Relaxed structures from a DFT study of a Si dangling bond (backed by two Si and one Ge, a model of the Pb1 centre) near the interface of SiO2 on Si0.75Ge0.25(001) strained to Si

They can include metastable forms and reference structures, such as a clean host or a free molecule. Learned potentials proposed many of the starting structures, and made any amorphous part.

A reaction's end (Ge20H7O69Si113, charge +1), relaxed in HSE06:
209
Lattice="10.8886 0 0 0 10.8886 0 0.5327 0.1803 30.2467" pbc="T T T"
O 2.828 8.189 0.183
O 8.329 2.711 0.279
Si 4.418 4.121 0.642
Si 1.672 7.094 0.614
Si 1.292 1.267 0.719
Si 3.946 9.313 0.651
Si 7.255 1.562 0.777
Si 7.469 7.376 0.786
Si 9.157 9.105 0.764
Si 9.447 3.776 0.855
Si 2.832 5.417 1.861
Si 2.827 0.027 1.986
Si 8.329 5.52 1.988
Si 0.105 8.196 1.977
Si 5.593 8.199 1.957
Si 5.684 2.764 2.06
Si 8.299 10.848 2.107
Si 0.059 2.601 2.183
Si 4.217 1.399 3.328
Si 1.514 4.065 3.319
Si 4.214 6.775 3.27
Si 7.003 4.144 3.403
Si 9.708 6.803 3.384
Si 1.476 9.543 3.354
Si 6.862 9.547 3.415
Si 9.621 1.276 3.525
Si 2.884 2.756 4.712
Ge 5.539 5.441 4.748
Si 2.879 8.167 4.659
Si 8.305 8.184 4.711
Si 8.317 2.753 4.78
Ge 0.149 5.404 4.759
Ge 0.129 10.814 4.844
Ge 5.512 10.908 4.789
Ge 1.526 1.39 6.149
Ge 1.542 6.827 6.13
Ge 6.951 6.836 6.144
Si 4.159 9.497 6.141
Ge 6.936 1.406 6.173
Si 4.196 4.073 6.157
Si 9.667 4.056 6.177
Si 9.613 9.472 6.192
Si 11.017 2.72 7.549
Si 5.552 2.753 7.546
Si 2.874 5.44 7.537
Si 8.308 5.425 7.518
Si 11.008 8.148 7.526
Si 5.547 8.19 7.523
Si 2.851 10.868 7.53
Si 8.296 10.88 7.54
Si 4.191 1.377 8.865
Si 9.639 1.367 8.905
Si 1.517 4.06 8.882
Si 6.952 4.078 8.893
Si 4.205 6.828 8.9
Si 9.653 6.788 8.874
Si 1.48 9.508 8.878
Si 6.919 9.53 8.886
Si 8.296 8.16 10.208
Si 2.882 2.733 10.258
Si 8.301 2.738 10.28
Ge 5.57 5.434 10.279
Ge 11.006 5.395 10.255
Si 2.851 8.196 10.263
Ge 5.531 10.905 10.262
Ge 10.995 10.856 10.28
Si 9.595 9.475 11.631
Ge 1.538 1.359 11.667
Ge 6.897 1.411 11.698
Si 4.21 4.062 11.681
Si 9.656 4.056 11.684
Ge 1.511 6.785 11.657
Ge 6.973 6.829 11.68
Si 4.163 9.563 11.666
Si 11.039 2.713 13.025
Si 10.935 8.103 12.981
Si 5.55 8.233 12.976
Si 8.228 10.816 12.986
Si 5.523 2.773 13.142
Si 2.91 5.434 13.058
Si 8.331 5.418 13.066
Si 2.859 10.891 13.124
Si 9.637 1.276 14.248
Si 1.419 9.415 14.299
Si 1.556 4.037 14.394
Si 4.264 6.89 14.358
Si 6.868 9.518 14.412
Si 4.18 1.409 14.546
Si 6.95 4.148 14.466
Si 9.616 6.815 14.453
Si 10.898 10.711 15.585
Si 8.291 2.609 15.651
Si 2.813 8.16 15.697
Ge 11.114 5.491 15.766
Ge 5.766 5.75 15.823
Si 8.238 8.196 15.784
Si 3.032 2.965 15.93
Ge 5.566 10.9 15.892
O 1.098 0.762 16.383
Si 10.182 3.524 16.626
Si 4.223 4.591 17.06
Si 1.853 6.577 17.135
Si 3.962 9.602 17.108
Si 9.399 9.713 17.06
Si 7.286 1.113 17.158
Si 0.845 1.949 17.433
O 2.319 2.606 17.43
Ge 6.924 7.171 17.503
O 3.036 5.577 17.644
O 8.376 10.877 17.628
H 3.039 10.526 17.817
H 9.328 3.793 18.339
O 5.066 3.965 18.302
O 6.837 1.994 18.45
H 10.085 3.996 18.419
O 1.105 7.177 18.44
O 9.991 8.912 18.36
Si 5.346 8.572 18.632
O 11.098 1.362 18.778
Si 6.347 3.396 19.089
O 7.621 4.436 19.079
O 9.598 6.376 19.169
Si 10.628 7.65 19.153
Si 8.008 6.017 19.374
O 5.94 9.874 19.451
O 4.778 7.547 19.78
Si 10.902 1.294 20.387
O 5.864 3.152 20.587
O 11.019 8.152 20.63
O 9.324 1.253 20.773
O 0.693 2.64 20.919
Si 5.636 10.449 20.944
O 0.678 10.795 20.901
O 4.654 0.838 20.968
O 7.735 6.278 20.953
O 3.277 3.025 21.214
Si 4.727 2.384 21.445
Si 4.58 7.706 21.389
Si 10.913 9.464 21.572
O 7.031 10.939 21.561
O 1.597 4.999 21.662
O 3.061 7.287 21.727
Si 1.813 3.384 21.813
O 4.919 9.248 21.767
O 9.335 9.742 21.804
Si 8.582 0.283 21.858
O 5.564 6.744 22.22
Si 7.038 6.127 22.424
Si 2.34 6.113 22.574
O 6.971 4.577 22.887
O 5.22 2.547 22.973
O 0.761 9.203 22.968
O 8.735 0.936 23.31
O 1.581 2.824 23.3
O 3.478 5.287 23.367
O 7.789 6.972 23.576
O 1.347 6.758 23.658
Si 6.196 3.509 23.839
H 1.989 3.244 24.063
Si 0.679 8.133 24.176
O 10.047 7.813 24.531
O 7.203 2.565 24.666
Si 8.08 1.211 24.755
O 5.316 4.344 24.905
Si 3.911 5.127 24.907
Si 8.614 7.249 24.946
O 7.167 10.818 25.176
O 2.724 4.222 25.546
O 1.415 8.73 25.457
O 4.054 6.572 25.588
O 9.309 1.458 25.768
O 8.761 5.848 25.755
O 7.94 8.382 25.89
O 5.428 8.833 25.976
Si 6.869 9.566 26.171
H 2.876 10.659 26.172
O 0.756 2.694 26.406
Si 4.532 7.668 26.679
Si 2.16 9.484 26.677
Si 10.151 2.251 26.888
Si 2.028 3.578 26.858
O 9.361 3.633 27.221
Si 8.981 5.213 27.23
O 3.228 8.406 27.291
O 3.127 2.644 27.576
O 5.307 4.163 27.668
O 6.914 10.191 27.669
O 1.62 4.788 27.832
O 5.384 6.845 27.792
O 1.07 9.968 27.772
O 10.188 6.044 27.947
O 5.367 1.46 28.002
O 7.605 5.397 28.047
O 10.339 1.2 28.112
Si 4.573 2.84 28.264
Si 6.027 5.461 28.343
Si 6.153 0.245 28.742
Si 0.582 5.541 28.807
Si 11.018 10.78 28.804
O 9.921 9.759 29.435
O 1.394 6.732 29.534
H 7.724 7.316 29.6
O 5.11 10.21 29.567
O 7.224 0.945 29.719
O 4.408 3.15 29.846
O 10.913 4.474 29.873
O 5.788 5.369 29.949
H 2.382 2.395 30.002
O 0.97 0.355 30.098
